Relaxed structures from a DFT study of Y on Zr's site in HfZrO4 (Pc)

They can include metastable forms and reference structures, such as a clean host or a free molecule. Learned potentials proposed many of the starting structures, and made any amorphous part.

A periodic cell (Hf24O96YZr23, charge -1), relaxed in HSE06:
144
Lattice="-5.2703 -10.0914 5.0721 -5.2277 5.0457 -10.1443 5.2845 -5.0457 -10.1443" pbc="T T T"
Zr -0.107 -1.18 -17.743
O -1.353 -4.854 -16.478
O -1.365 0.185 -16.471
O -0.673 -2.185 -15.929
Hf -2.408 -6.217 -15.201
Hf 0.215 -3.874 -15.214
Hf -2.411 -1.177 -15.213
O -3.791 -0.185 -13.95
O -3.799 -5.229 -13.945
O -1.165 -4.861 -13.944
O -1.164 0.178 -13.948
O -1.897 -7.204 -13.377
O -4.52 -2.873 -13.41
O 0.724 -2.876 -13.402
O -1.897 -2.177 -13.403
O -4.551 -7.939 -13.341
Zr -2.754 -8.904 -12.669
Zr -5.389 -6.231 -12.665
Zr -0.121 -6.228 -12.668
Zr -2.754 -3.865 -12.673
Zr 2.503 -3.86 -12.674
Zr -0.123 -1.184 -12.676
Zr -2.752 1.181 -12.669
O -4.007 -10.277 -11.392
O -1.383 -9.9 -11.392
O -4.008 -5.235 -11.4
O 1.249 -5.227 -11.399
O -1.378 -4.856 -11.4
O 3.872 -4.861 -11.404
O -4.005 -0.194 -11.404
O -1.38 0.169 -11.406
O -5.955 -7.242 -10.866
O -0.683 -7.224 -10.853
O -3.31 -2.862 -10.865
O 1.933 -2.858 -10.857
O -5.938 -2.194 -10.889
O -0.687 -2.188 -10.859
O -3.305 2.177 -10.855
O -3.311 -7.906 -10.841
Hf -5.049 1.188 -10.153
Hf -2.431 -11.264 -10.139
Hf -5.056 -8.915 -10.141
Hf 0.203 -8.916 -10.14
Hf -2.421 -6.219 -10.136
Hf 2.834 -6.219 -10.139
Hf -5.052 -3.875 -10.138
Hf 0.204 -3.869 -10.137
Hf -2.427 -1.177 -10.141
O -3.813 -10.274 -8.875
O -1.181 -9.905 -8.876
O -3.78 -5.221 -8.873
O 1.453 -5.22 -8.873
O -6.378 -4.93 -8.911
O -1.168 -4.866 -8.874
O 4.073 -4.864 -8.868
O -3.808 -0.18 -8.876
O -1.179 0.179 -8.877
O -6.431 0.26 -8.888
O -7.109 -2.054 -8.395
O -1.944 -12.245 -8.322
O -4.534 -7.924 -8.333
O 0.723 -7.907 -8.334
O -7.174 -7.228 -8.325
O -1.905 -7.219 -8.325
O 3.34 -7.2 -8.316
O -4.532 -2.873 -8.335
O 0.718 -2.871 -8.326
O -1.906 -2.174 -8.335
O -4.529 2.184 -8.333
Zr -0.141 -11.275 -7.609
Zr -2.765 -8.91 -7.604
Zr 2.498 -8.907 -7.61
Zr -5.383 -6.237 -7.59
Zr -0.13 -6.224 -7.6
Zr -2.76 -3.861 -7.601
Zr 2.493 -3.861 -7.597
Y -7.989 -3.842 -7.58
Zr -5.405 -1.165 -7.626
Zr -0.135 -1.179 -7.601
Zr -2.767 1.184 -7.599
O -4.018 -10.281 -6.336
O 1.241 -10.276 -6.339
O -1.394 -9.896 -6.327
O -9.303 -5.27 -6.283
O -3.989 -5.243 -6.335
O 1.239 -5.23 -6.328
O -6.569 -4.925 -6.275
O -1.38 -4.854 -6.331
O -4.016 -0.182 -6.325
O -1.394 0.18 -6.335
O -0.717 -12.283 -5.798
O -3.328 -7.908 -5.793
O 1.927 -7.906 -5.787
O -5.965 -7.277 -5.795
O -0.697 -7.231 -5.789
O -3.336 -2.859 -5.79
O 1.921 -2.858 -5.784
O -5.984 -2.212 -5.819
O -0.705 -2.185 -5.788
O -3.337 2.189 -5.789
O -8.629 -2.834 -5.646
Hf 0.191 -13.963 -5.051
Hf -2.436 -11.266 -5.074
Hf -5.065 -8.927 -5.068
Hf 0.19 -8.922 -5.072
Hf -7.692 -6.222 -5.061
Hf -2.434 -6.22 -5.074
Hf -5.069 -3.888 -5.077
Hf 0.189 -3.866 -5.061
Hf -2.446 -1.171 -5.068
O -3.819 -10.276 -3.811
O -1.193 -9.912 -3.807
O -9.073 -5.23 -3.78
O -3.82 -5.226 -3.81
O -6.451 -4.857 -3.778
O -1.197 -4.867 -3.811
O -3.831 -0.184 -3.8
O -1.225 0.202 -3.805
O -1.93 -12.266 -3.265
O -4.55 -7.915 -3.267
O -7.177 -7.224 -3.259
O -1.921 -7.22 -3.269
O -4.556 -2.866 -3.265
O -1.924 -2.171 -3.266
O 0.689 -2.898 -3.232
Zr -2.78 -8.908 -2.534
Zr -5.412 -6.23 -2.523
Zr -0.151 -6.228 -2.537
Zr -2.783 -3.857 -2.536
Zr -0.144 -1.165 -2.538
O -4.031 -10.265 -1.284
O -1.413 -9.905 -1.265
O -4.045 -5.216 -1.27
O -1.403 -4.858 -1.275
O -3.347 -7.895 -0.727
O -5.993 -7.236 -0.734
O -3.348 -2.851 -0.725
O -0.729 -2.19 -0.712
Hf -2.461 -11.259 0.016
Hf -5.083 -8.92 0.004
Hf -2.443 -6.21 -0.004
O -3.914 -10.344 1.224
O -3.833 -5.2 1.253
O -4.624 -7.866 1.75

A periodic cell (Hf24O96YZr23, charge -1), relaxed in DD-r2SCAN (20.5% exact exchange):
144
Lattice="-5.2573 -10.0683 5.0593 -5.2122 5.0342 -10.1186 5.2723 -5.0342 -10.1186" pbc="T T T"
Zr -0.103 -1.176 -17.7
O -1.34 -4.838 -16.437
O -1.352 0.187 -16.43
O -0.666 -2.176 -15.875
Hf -2.401 -6.201 -15.164
Hf 0.216 -3.868 -15.176
Hf -2.404 -1.172 -15.175
O -3.796 -5.226 -13.914
O -1.169 -4.843 -13.913
O -3.788 -0.193 -13.919
O -1.168 0.185 -13.917
O -4.515 -2.878 -13.366
O 0.715 -2.881 -13.358
O -1.899 -2.161 -13.359
O -4.547 -7.933 -13.298
O -1.899 -7.176 -13.332
Zr -2.745 -8.885 -12.639
Zr -5.372 -6.216 -12.635
Zr -0.119 -6.212 -12.637
Zr -2.744 -3.858 -12.643
Zr 2.499 -3.853 -12.644
Zr -0.121 -1.18 -12.646
Zr -2.742 1.177 -12.639
O -3.987 -10.258 -11.365
O -1.37 -9.874 -11.365
O -3.988 -5.227 -11.372
O 1.254 -5.219 -11.371
O -1.366 -4.841 -11.372
O 3.87 -4.846 -11.376
O -3.985 -0.198 -11.376
O -1.367 0.172 -11.378
O -3.298 -7.893 -10.802
O -5.935 -7.221 -10.828
O -0.677 -7.203 -10.812
O -3.296 -2.86 -10.825
O 1.932 -2.855 -10.817
O -5.918 -2.184 -10.848
O -0.681 -2.179 -10.819
O -3.293 2.167 -10.815
Hf -2.424 -11.236 -10.115
Hf -5.042 -8.897 -10.118
Hf 0.202 -8.898 -10.116
Hf -2.415 -6.203 -10.111
Hf 2.826 -6.203 -10.114
Hf -5.038 -3.869 -10.115
Hf 0.203 -3.863 -10.113
Hf -2.421 -1.172 -10.117
Hf -5.035 1.183 -10.129
O -3.811 -10.258 -8.857
O -1.186 -9.875 -8.858
O -3.777 -5.217 -8.854
O 1.441 -5.216 -8.855
O -6.367 -4.913 -8.893
O -1.173 -4.847 -8.855
O 4.055 -4.847 -8.85
O -3.805 -0.187 -8.858
O -1.184 0.186 -8.858
O -6.421 0.267 -8.871
O -7.102 -2.036 -8.362
O -1.947 -12.206 -8.291
O -4.53 -7.918 -8.303
O 0.713 -7.901 -8.303
O -7.162 -7.2 -8.294
O -1.908 -7.191 -8.294
O 3.323 -7.173 -8.284
O -4.529 -2.878 -8.304
O 0.708 -2.876 -8.295
O -1.909 -2.158 -8.304
O -4.524 2.168 -8.302
Zr -0.139 -11.248 -7.591
Zr -2.757 -8.892 -7.587
Zr 2.492 -8.889 -7.592
Zr -5.368 -6.221 -7.574
Zr -0.129 -6.209 -7.583
Zr -2.752 -3.854 -7.583
Zr 2.488 -3.854 -7.579
Y -7.966 -3.834 -7.563
Zr -5.388 -1.161 -7.608
Zr -0.133 -1.175 -7.583
Zr -2.758 1.179 -7.582
O -3.999 -10.262 -6.321
O 1.246 -10.258 -6.322
O -1.382 -9.87 -6.313
O -9.271 -5.262 -6.268
O -3.971 -5.234 -6.319
O 1.244 -5.222 -6.313
O -6.545 -4.912 -6.261
O -1.369 -4.84 -6.316
O -3.997 -0.185 -6.31
O -1.382 0.183 -6.319
O -0.711 -12.251 -5.77
O -3.316 -7.894 -5.766
O 1.925 -7.893 -5.76
O -5.946 -7.256 -5.768
O -0.692 -7.211 -5.762
O -3.325 -2.856 -5.763
O 1.919 -2.856 -5.757
O -5.965 -2.203 -5.792
O -0.7 -2.176 -5.761
O -3.325 2.18 -5.762
O -8.6 -2.835 -5.618
Hf -2.43 -11.239 -5.063
Hf -5.053 -8.909 -5.057
Hf 0.189 -8.904 -5.06
Hf -7.673 -6.205 -5.051
Hf -2.429 -6.204 -5.062
Hf -5.057 -3.881 -5.065
Hf -2.44 -1.167 -5.056
Hf 0.189 -13.935 -5.04
Hf 0.188 -3.86 -5.05
O -3.818 -10.261 -3.805
O -1.199 -9.882 -3.802
O -9.058 -5.227 -3.775
O -3.819 -5.223 -3.804
O -6.442 -4.839 -3.773
O -1.202 -4.848 -3.806
O -3.829 -0.191 -3.795
O -1.229 0.207 -3.799
O -1.925 -7.193 -3.25
O -1.934 -12.226 -3.247
O -4.547 -7.909 -3.249
O -7.166 -7.197 -3.241
O -4.552 -2.871 -3.247
O 0.678 -2.902 -3.215
O -1.927 -2.156 -3.248
Zr -2.773 -8.89 -2.529
Zr -5.397 -6.214 -2.519
Zr -0.15 -6.213 -2.532
Zr -2.775 -3.851 -2.531
Zr -0.143 -1.162 -2.532
O -4.012 -10.247 -1.281
O -1.401 -9.879 -1.264
O -4.027 -5.209 -1.267
O -1.391 -4.843 -1.272
O -3.336 -7.881 -0.713
O -5.974 -7.216 -0.721
O -3.337 -2.849 -0.711
O -0.725 -2.181 -0.697
Hf -2.456 -11.231 0.014
Hf -5.071 -8.902 0.004
Hf -2.439 -6.193 -0.005
O -3.911 -10.327 1.217
O -3.834 -5.196 1.246
O -4.623 -7.861 1.757

A periodic cell (Hf24O96YZr23, charge -1), relaxed in r2SCAN:
144
Lattice="-5.2808 -10.1022 5.078 -5.2348 5.0511 -10.1561 5.2962 -5.0511 -10.1561" pbc="T T T"
Zr -0.102 -1.18 -17.768
O -1.348 -4.854 -16.495
O -1.36 0.188 -16.488
O -0.669 -2.187 -15.932
Hf -2.409 -6.221 -15.222
Hf 0.219 -3.881 -15.235
Hf -2.413 -1.176 -15.234
O -3.807 -5.246 -13.964
O -1.168 -4.857 -13.964
O -3.799 -0.196 -13.97
O -1.168 0.188 -13.968
O -1.91 -7.199 -13.383
O -4.539 -2.89 -13.416
O 0.716 -2.893 -13.408
O -1.91 -2.166 -13.409
O -4.569 -7.961 -13.349
Zr -2.755 -8.915 -12.688
Zr -5.394 -6.237 -12.684
Zr -0.117 -6.233 -12.687
Zr -2.755 -3.871 -12.692
Zr 2.512 -3.866 -12.693
Zr -0.12 -1.184 -12.695
Zr -2.753 1.181 -12.688
O -4.008 -10.293 -11.404
O -1.38 -9.906 -11.404
O -4.009 -5.245 -11.41
O 1.257 -5.237 -11.409
O -1.375 -4.857 -11.41
O 3.885 -4.862 -11.415
O -4.005 -0.199 -11.415
O -1.375 0.174 -11.417
O -5.962 -7.248 -10.865
O -0.68 -7.231 -10.851
O -3.311 -2.867 -10.863
O 1.941 -2.862 -10.855
O -5.944 -2.194 -10.886
O -0.684 -2.189 -10.857
O -3.307 2.178 -10.854
O -3.313 -7.916 -10.84
Hf -2.433 -11.275 -10.155
Hf -5.063 -8.926 -10.157
Hf 0.205 -8.928 -10.156
Hf -2.424 -6.224 -10.151
Hf 2.841 -6.224 -10.154
Hf -5.059 -3.882 -10.154
Hf 0.206 -3.876 -10.153
Hf -2.43 -1.176 -10.157
Hf -5.056 1.187 -10.169
O -3.822 -10.295 -8.889
O -1.186 -9.906 -8.89
O -3.789 -5.238 -8.886
O 1.453 -5.236 -8.887
O -6.391 -4.926 -8.925
O -1.173 -4.861 -8.888
O 4.078 -4.86 -8.883
O -3.817 -0.19 -8.891
O -1.184 0.19 -8.891
O -6.444 0.271 -8.903
O -7.138 -2.042 -8.392
O -1.957 -12.246 -8.323
O -4.554 -7.946 -8.334
O 0.713 -7.929 -8.334
O -7.198 -7.221 -8.325
O -1.92 -7.213 -8.325
O 3.335 -7.195 -8.316
O -4.554 -2.89 -8.335
O 0.708 -2.888 -8.326
O -1.921 -2.163 -8.336
O -4.547 2.173 -8.334
Zr -0.138 -11.286 -7.622
Zr -2.768 -8.922 -7.618
Zr 2.504 -8.919 -7.623
Zr -5.39 -6.242 -7.604
Zr -0.128 -6.23 -7.613
Zr -2.763 -3.867 -7.614
Zr 2.5 -3.867 -7.609
Y -8.001 -3.848 -7.593
Zr -5.412 -1.165 -7.639
Zr -0.132 -1.179 -7.614
Zr -2.769 1.183 -7.613
O -4.02 -10.297 -6.342
O 1.249 -10.293 -6.342
O -1.391 -9.903 -6.333
O -9.314 -5.279 -6.29
O -3.992 -5.252 -6.339
O 1.246 -5.24 -6.333
O -6.577 -4.927 -6.281
O -1.378 -4.856 -6.336
O -4.018 -0.187 -6.33
O -1.391 0.184 -6.339
O -0.714 -12.295 -5.79
O -3.331 -7.918 -5.785
O 1.933 -7.916 -5.779
O -5.972 -7.283 -5.787
O -0.695 -7.238 -5.781
O -3.339 -2.863 -5.783
O 1.928 -2.862 -5.776
O -5.992 -2.213 -5.812
O -0.703 -2.186 -5.78
O -3.34 2.19 -5.782
O -8.639 -2.841 -5.639
Hf 0.192 -13.982 -5.061
Hf -2.439 -11.277 -5.084
Hf -5.073 -8.94 -5.078
Hf 0.191 -8.934 -5.081
Hf -7.705 -6.227 -5.071
Hf -2.438 -6.225 -5.083
Hf -5.078 -3.894 -5.086
Hf 0.19 -3.873 -5.071
Hf -2.45 -1.171 -5.078
O -3.829 -10.298 -3.819
O -1.199 -9.913 -3.815
O -9.093 -5.246 -3.789
O -3.831 -5.243 -3.818
O -6.466 -4.852 -3.786
O -1.203 -4.862 -3.819
O -3.841 -0.194 -3.808
O -1.23 0.21 -3.813
O -1.946 -12.266 -3.26
O -4.57 -7.938 -3.262
O -7.201 -7.219 -3.254
O -1.937 -7.214 -3.263
O -4.576 -2.883 -3.259
O -1.939 -2.161 -3.26
O 0.678 -2.913 -3.227
Zr -2.784 -8.92 -2.542
Zr -5.419 -6.236 -2.53
Zr -0.15 -6.233 -2.543
Zr -2.786 -3.864 -2.543
Zr -0.143 -1.165 -2.545
O -4.034 -10.281 -1.283
O -1.411 -9.911 -1.265
O -4.048 -5.227 -1.268
O -1.401 -4.859 -1.273
O -3.351 -7.905 -0.713
O -6.001 -7.243 -0.721
O -3.353 -2.855 -0.711
O -0.728 -2.191 -0.697
Hf -2.466 -11.268 0.012
Hf -5.093 -8.932 0.001
Hf -2.448 -6.215 -0.006
O -3.923 -10.363 1.222
O -3.846 -5.216 1.251
O -4.645 -7.891 1.763
